Relaxed point defects in ScO (Pmmn)

Each is one defect in a periodic cell, named by the atoms that it adds and removes. Nearby atoms may have rearranged, and its site needn't be the most stable one. Unless it was free, the lattice is the bulk crystal's, which may come from another functional.

One interstitial C atom (CO36Sc36), relaxed in r2SCAN with the lattice free:
73
Lattice="0.0014 0.035 9.8849 10.322 0.0124 0.0017 0.0115 10.2288 -4.9059" pbc="T T T"
Sc 0.908 9.42 -3.513
Sc 4.308 9.496 -3.549
Sc 7.749 9.332 -3.41
O 9.52 6.11 -2.632
O 2.589 6.228 -2.37
O 5.907 6.198 -2.373
O 2.622 9.11 -2.358
O 5.954 9.133 -2.344
O 9.557 9.102 -2.349
Sc 9.47 4.181 -1.588
Sc 5.947 4.345 -1.317
Sc 2.629 4.358 -1.309
Sc 9.402 7.335 -0.929
Sc 6.105 7.651 -0.888
Sc 2.605 7.668 -0.841
O 9.45 2.444 -0.315
O 2.526 2.574 -0.16
O 6.085 2.567 -0.154
C 9.468 5.347 0.114
O 0.857 7.743 0.211
O 4.341 7.703 0.261
O 7.758 7.733 0.338
Sc 4.303 2.581 0.931
Sc 7.877 2.514 1.04
Sc 0.723 2.558 1.005
Sc 0.761 5.911 1.356
Sc 4.317 5.898 1.394
Sc 7.853 5.892 1.388
Sc 0.92 9.483 1.37
Sc 4.325 9.503 1.395
Sc 7.71 9.491 1.407
O 7.693 1.027 2.435
O 0.945 1.068 2.393
O 4.296 1.129 2.431
O 0.954 4.045 2.412
O 4.311 4.038 2.441
O 7.659 4.025 2.434
O 9.485 9.159 2.499
O 2.616 6.28 2.583
O 6 6.272 2.605
O 2.629 9.153 2.562
O 6.005 9.156 2.59
O 9.469 6.294 2.77
Sc 9.489 0.78 3.514
Sc 9.483 4.276 3.506
Sc 2.6 0.772 3.621
Sc 6.003 0.775 3.625
Sc 2.595 4.407 3.618
Sc 6.01 4.408 3.634
Sc 2.589 7.701 4.069
Sc 6.033 7.698 4.086
Sc 9.476 7.82 4.078
O 9.453 2.542 4.585
O 2.572 2.573 4.728
O 6.05 2.579 4.739
O 0.863 7.669 5.202
O 4.305 7.722 5.202
O 7.768 7.671 5.192
Sc 4.305 2.58 5.841
Sc 0.772 2.535 5.87
Sc 7.838 2.563 5.904
Sc 0.95 5.828 6.276
Sc 4.279 5.894 6.301
Sc 7.665 5.92 6.375
O 0.955 1.087 7.37
O 4.309 1.148 7.386
O 7.654 1.103 7.393
O 1.035 3.994 7.367
O 4.276 4.023 7.373
O 7.583 4.035 7.391
Sc 9.481 0.831 8.398
Sc 2.603 0.796 8.563
Sc 6 0.796 8.578
